Relaxed structures: Fm-3m Ag(100) on P213 RuSi(100)

5 cells of Ag(100) on 2 of RuSi(100), with [031] along [011]; the film is strained by +3.0% and +3.0% in the plane and −4.1% along its normal. The learned potential PET-MAD placed the film on the substrate, for up to three pairs of terminations. DFT then relaxed up to 6 Å on each side of the interface, with the rest of the substrate held and the rest of the film rigid, and the same atoms of each slab alone.

The interface (Ag30Ru40Si40), relaxed in r2SCAN+rVV10:
110
Lattice="4.7012 4.7012 0 -4.7012 4.7012 0 0 0 48" pbc="T T F"
Ru 0.489 2.013 7.217
Si -1.817 2.802 7.249
Ru 0.489 6.714 7.217
Si -1.817 7.503 7.249
Si -4.279 4.338 7.945
Si 0.423 4.338 7.945
Ru -1.85 5.182 8.1
Ru 2.851 5.182 8.1
Si -0.424 1.938 9.439
Ru -2.861 2.915 9.432
Ru 1.84 2.915 9.432
Si -0.424 6.639 9.439
Si -2.748 5.135 10.313
Si 1.954 5.135 10.313
Ru -0.55 4.15 10.451
Ru -0.55 8.851 10.451
Ru 0.548 1.786 11.671
Ru 0.548 6.488 11.671
Si -1.935 2.766 11.824
Si 2.766 2.766 11.824
Si -4.288 4.288 12.643
Si 0.413 4.288 12.643
Ru -1.786 5.266 12.795
Ru 2.915 5.266 12.795
Ru -2.915 2.915 14.017
Ru 1.786 2.915 14.017
Si -0.413 1.938 14.168
Si -0.413 6.639 14.168
Si -2.763 5.114 14.994
Si 1.938 5.114 14.994
Ru -0.565 4.136 15.146
Ru 4.136 4.136 15.146
Ru 0.565 1.786 16.367
Ru 0.565 6.487 16.367
Si -1.938 2.763 16.519
Si 2.763 2.763 16.519
Si -4.288 4.288 17.345
Si 0.413 4.288 17.345
Ru -1.786 5.266 17.497
Ru 2.915 5.266 17.497
Ru -2.915 2.915 18.718
Ru 1.786 2.915 18.718
Si -0.413 1.938 18.87
Si -0.413 6.639 18.87
Si -2.763 5.114 19.695
Si 1.938 5.114 19.695
Ru -0.565 4.136 19.847
Ru 4.136 4.136 19.847
Ru 0.565 1.786 21.068
Ru 0.565 6.487 21.068
Si -1.938 2.763 21.22
Si 2.763 2.763 21.22
Si -4.288 4.288 22.046
Si 0.413 4.288 22.046
Ru -1.786 5.266 22.198
Ru 2.915 5.266 22.198
Ru -2.915 2.915 23.419
Ru 1.786 2.915 23.419
Si -0.413 1.938 23.571
Si -0.413 6.639 23.571
Si -2.769 5.115 24.401
Si 1.926 5.119 24.402
Ru -0.553 4.141 24.541
Ru -0.56 8.836 24.527
Ru 0.547 1.785 25.749
Ru 0.546 6.511 25.764
Si -1.952 2.806 25.918
Si 2.729 2.808 25.911
Si 0.414 4.305 26.79
Ru -1.826 5.284 26.804
Ru 2.879 5.285 26.781
Si 0.42 8.979 26.766
Ru 1.773 2.832 28.111
Ru 1.854 7.533 28.138
Si -0.426 6.651 28.273
Si -0.449 1.94 28.372
Si -2.964 5.137 28.94
Si 1.835 5.164 28.937
Ru 4.151 4.232 29.025
Ru -0.48 4.373 29.113
Ag 0.678 6.671 30.832
Ag -1.149 2.54 30.999
Ag 1.816 3.662 30.983
Ag -1.991 5.616 31.169
Ag -4.696 4.701 31.509
Ag -0.079 4.635 32.916
Ag 2.604 5.564 33.045
Ag 0.877 1.982 33.103
Ag -2.804 3.598 33.069
Ag -1.042 7.432 33.069
Ag 4.631 4.663 34.933
Ag -1.018 2.758 35.017
Ag 1.8 3.742 35.032
Ag -1.966 5.563 34.969
Ag 0.817 6.518 34.999
Ag 0.852 1.83 36.931
Ag -2.909 3.71 36.931
Ag -0.089 4.65 36.931
Ag 2.732 5.59 36.931
Ag -1.029 7.471 36.931
Ag -1.03 2.767 38.896
Ag 1.791 3.708 38.896
Ag 4.611 4.648 38.896
Ag -1.97 5.588 38.896
Ag 0.851 6.528 38.896
Ag 0.852 1.826 40.811
Ag -2.909 3.707 40.811
Ag -0.088 4.647 40.811
Ag 2.733 5.587 40.811
Ag -1.028 7.468 40.811

The strained slab of Fm-3m Ag(100) alone (Ag30), relaxed in r2SCAN+rVV10:
30
Lattice="4.7012 4.7012 0 -4.7012 4.7012 0 0 0 23.04" pbc="T T F"
Ag -1.039 2.81 6.666
Ag 1.781 3.75 6.666
Ag 4.602 4.69 6.666
Ag -1.98 5.63 6.666
Ag 0.841 6.57 6.666
Ag 0.843 1.868 8.581
Ag -2.918 3.748 8.581
Ag -0.097 4.689 8.581
Ag 2.724 5.629 8.581
Ag -1.037 7.509 8.581
Ag -1.036 2.807 10.546
Ag 1.785 3.747 10.546
Ag 4.606 4.687 10.546
Ag -1.976 5.628 10.546
Ag 0.845 6.568 10.546
Ag 0.846 1.867 12.495
Ag -2.915 3.747 12.495
Ag -0.094 4.688 12.495
Ag 2.726 5.628 12.495
Ag -1.035 7.508 12.495
Ag -1.036 2.805 14.459
Ag 1.785 3.745 14.459
Ag 4.606 4.685 14.459
Ag -1.976 5.625 14.459
Ag 0.845 6.566 14.459
Ag 0.847 1.863 16.374
Ag -2.914 3.744 16.374
Ag -0.094 4.684 16.374
Ag 2.727 5.624 16.374
Ag -1.034 7.505 16.374
